Relaxed structures from a DFT study of the reaction O-H* + O-Hf(NEtMe)3* → (O)2Hf(NEtMe)2* + HNEtMe (later ligand exchange; following O-H* + Hf(NEtMe)4 → O-Hf(NEtMe)3* + HNEtMe; the grafted Hf is bonded to one O of the surface) on Si(100)-(2×1), with one OH and one H on each dimer, and every OH on the same side of the row

They can include metastable forms and reference structures, such as a clean host or a free molecule. Learned potentials proposed many of the starting structures, and made any amorphous part.

A slab (C6H38HfN2O4Si56), relaxed in r2SCAN+rVV10 with the first 32 atoms held:
107
Lattice="10.8715 0 0 0 10.8715 0 0 0 27.5" pbc="T T F"
H 0.806 0.806 6.006
H 6.239 0.804 6
H 1.912 1.912 6.006
H 7.35 1.914 6
H 3.524 3.524 6.006
H 8.957 3.522 6
H 4.63 4.63 6.006
H 10.068 4.632 6
H 0.804 6.239 6
H 6.242 6.242 6.006
H 7.348 7.348 6.006
H 1.914 7.35 6
H 3.522 8.957 6
H 8.959 8.959 6.006
H 4.632 10.068 6
H 10.066 10.066 6.006
Si 0 0 6.928
Si 5.436 0 6.928
Si 2.718 2.718 6.928
Si 8.154 2.718 6.928
Si 0 5.436 6.928
Si 5.436 5.436 6.928
Si 2.718 8.154 6.928
Si 8.154 8.154 6.928
Si 4.077 1.359 8.287
Si 9.513 1.359 8.287
Si 1.359 4.077 8.287
Si 6.795 4.077 8.287
Si 4.077 6.795 8.287
Si 9.513 6.795 8.287
Si 1.359 9.513 8.287
Si 6.795 9.513 8.287
Si 8.131 0.024 9.642
Si 5.464 2.702 9.645
Si 10.849 2.74 9.643
Si 8.168 5.411 9.645
Si 2.696 5.458 9.642
Si 0.026 8.14 9.646
Si 5.413 8.176 9.643
Si 2.735 10.842 9.643
Si 1.35 1.349 10.919
Si 4.085 4.087 10.922
Si 6.781 6.788 10.927
Si 9.518 9.526 10.925
Si 6.804 1.365 11.08
Si 9.507 4.073 11.077
Si 1.365 6.798 11.077
Si 4.073 9.506 11.08
Si 2.749 2.684 12.207
Si 8.18 8.128 12.217
Si 10.858 0.018 12.272
Si 5.416 5.451 12.276
Si 8.163 2.716 12.495
Si 0.006 5.429 12.457
Si 2.726 8.141 12.493
Si 5.444 10.867 12.458
Si 1.452 3.983 13.644
Si 4.027 1.415 13.723
Si 6.724 4.149 13.722
Si 9.455 6.848 13.725
Si 6.876 9.421 13.664
Si 1.286 9.574 13.715
Si 9.582 1.311 13.803
Si 4.133 6.732 13.809
Si 2.222 0.487 14.914
Si 4.936 3.221 14.933
Si 7.649 5.939 14.932
Si 10.368 8.654 14.932
Si 8.624 10.335 14.935
Si 0.559 2.242 14.974
Si 3.182 4.894 14.969
Si 5.963 7.684 14.968
H 2.569 0.099 16.313
H 5.317 2.857 16.333
H 8.027 5.549 16.323
H 10.732 8.3 16.34
O 0.385 2.767 16.534
O 2.604 5.093 16.495
O 5.6 8.205 16.503
O 7.998 10.608 16.465
H 6.147 8.939 16.808
H 8.543 0.252 17.066
H 10.439 5.765 17.375
H 4.465 0.815 17.497
Hf 1.584 3.864 17.662
H 2.146 0.823 18.543
C 10.461 5.885 18.47
H 8.365 6.417 18.533
C 4.291 0.658 18.563
H 10.793 6.921 18.646
N 2.905 2.745 18.679
H 4.234 10.455 18.743
H 4.949 3.34 18.826
H 8.682 4.697 18.807
C 2.996 1.332 19.008
N 0.566 4.954 19.023
C 9.046 5.707 19.007
H 5.153 1.043 19.11
H 3.777 4.629 19.061
C 3.965 3.564 19.252
H 2.883 1.203 20.096
H 9.008 5.879 20.084
H 4.022 3.437 20.343
C 0.785 5.107 20.445
H 1.031 6.148 20.702
H 1.616 4.476 20.766
H 10.781 4.82 21.04
